Relaxed structures: BiITe on Mo0.75W0.25Te2

In the stack, the two sheets are strained by up to about 3% to share a cell.

The stack (Bi19I19Mo21Te75W7), relaxed in r2SCAN+rVV10:
141
Lattice="18.8669 0 0 9.4335 16.3392 0 0 0 25.1716" pbc="T T F"
Te 4.039 0.774 7.007
Te 13.481 0.775 7.009
Te 10.112 1.941 6.991
Te 19.537 1.944 7.013
Te 6.734 3.109 6.988
Te 16.173 3.113 7.016
Te 3.362 4.277 7.005
Te 12.808 4.281 6.996
Te 18.863 5.447 7.019
Te 9.435 5.451 6.986
Te 6.059 6.616 6.991
Te 15.5 6.616 7.017
Te 12.132 7.787 7.005
Te 21.557 7.781 7.015
Te 18.192 8.948 7.021
Te 8.759 8.954 7.002
Te 14.826 10.118 7.021
Te 24.255 10.117 7.012
Te 11.456 11.286 7.012
Te 20.888 11.279 7.021
Te 17.52 12.446 7.02
Te 8.086 12.452 7.016
Te 14.151 13.614 7.017
Te 23.585 13.614 7.014
Te 10.78 14.783 7.018
Te 20.219 14.778 7.011
Te 16.847 15.944 6.999
Te 26.28 15.949 7.019
Mo 0.002 0.003 8.808
Mo 9.432 0.002 8.785
Mo 6.07 1.164 8.781
W 15.498 1.168 8.805
Mo 2.693 2.331 8.796
Mo 12.13 2.341 8.782
W 8.76 3.502 8.766
Mo 18.195 3.497 8.807
Mo 5.393 4.669 8.776
Mo 14.817 4.669 8.798
Mo 11.454 5.834 8.778
W 20.889 5.832 8.803
Mo 8.08 7 8.774
Mo 17.519 7.006 8.811
Mo 4.72 8.162 8.793
W 14.147 8.171 8.805
Mo 10.779 9.341 8.793
Mo 20.211 9.334 8.811
W 7.411 10.502 8.8
Mo 16.848 10.502 8.813
Mo 13.471 11.671 8.808
Mo 22.912 11.674 8.807
Mo 10.109 12.835 8.806
W 19.543 12.839 8.809
Mo 16.176 14.011 8.802
Mo 25.601 14.004 8.808
W 12.804 15.172 8.805
Mo 22.24 15.171 8.8
Te 4.057 0.784 10.58
Te 13.467 0.789 10.583
Te 19.548 1.945 10.596
Te 10.105 1.957 10.559
Te 6.747 3.114 10.554
Te 16.165 3.118 10.593
Te 3.384 4.273 10.577
Te 12.788 4.284 10.573
Te 9.427 5.443 10.552
Te 18.869 5.443 10.598
Te 6.071 6.601 10.566
Te 15.489 6.611 10.595
Te 12.114 7.774 10.578
Te 21.571 7.773 10.592
Te 8.754 8.932 10.574
Te 18.193 8.946 10.608
Te 14.819 10.115 10.6
Te 24.258 10.103 10.588
Te 11.449 11.276 10.595
Te 20.892 11.281 10.6
Te 8.084 12.443 10.595
Te 17.521 12.457 10.599
Te 14.156 13.62 10.595
Te 23.582 13.618 10.599
Te 10.784 14.783 10.597
Te 20.215 14.797 10.586
Te 16.854 15.963 10.577
Te 26.278 15.952 10.598
Te 2.784 0.454 14.364
Te 10.242 1.306 14.379
Te 17.687 2.176 14.358
Te 6.259 3.035 14.382
Te 13.727 3.892 14.37
Te 21.153 4.762 14.366
Te 9.751 5.62 14.384
Te 17.194 6.479 14.359
Te 5.766 7.348 14.375
Te 13.23 8.2 14.366
Te 20.661 9.061 14.359
Te 9.253 9.926 14.368
Te 16.695 10.774 14.357
Te 24.141 11.641 14.361
Te 12.724 12.496 14.359
Te 20.168 13.348 14.361
Te 8.751 14.218 14.357
Te 16.192 15.065 14.368
Te 23.649 15.929 14.362
Bi 0.309 0.168 16.093
Bi 7.754 1.022 16.101
Bi 15.213 1.888 16.095
Bi 3.778 2.747 16.099
Bi 11.241 3.608 16.103
Bi 18.681 4.471 16.093
Bi 7.258 5.333 16.104
Bi 14.718 6.191 16.095
Bi 22.149 7.057 16.096
Bi 10.742 7.916 16.1
Bi 18.184 8.771 16.09
Bi 6.761 9.639 16.097
Bi 14.215 10.488 16.092
Bi 21.656 11.353 16.093
Bi 10.239 12.212 16.094
Bi 17.685 13.063 16.093
Bi 25.135 13.932 16.093
Bi 13.711 14.782 16.095
Bi 21.166 15.644 16.097
I 5.273 0.748 18.185
I 12.721 1.598 18.186
I 20.165 2.464 18.187
I 8.75 3.323 18.183
I 16.194 4.18 18.186
I 4.778 5.044 18.184
I 12.226 5.902 18.185
I 19.671 6.762 18.185
I 8.258 7.624 18.184
I 15.701 8.482 18.185
I 23.153 9.341 18.185
I 11.732 10.207 18.186
I 19.179 11.061 18.185
I 7.762 11.923 18.187
I 15.205 12.787 18.186
I 22.655 13.639 18.187
I 11.232 14.507 18.187
I 18.681 15.363 18.185
I 26.127 16.22 18.188
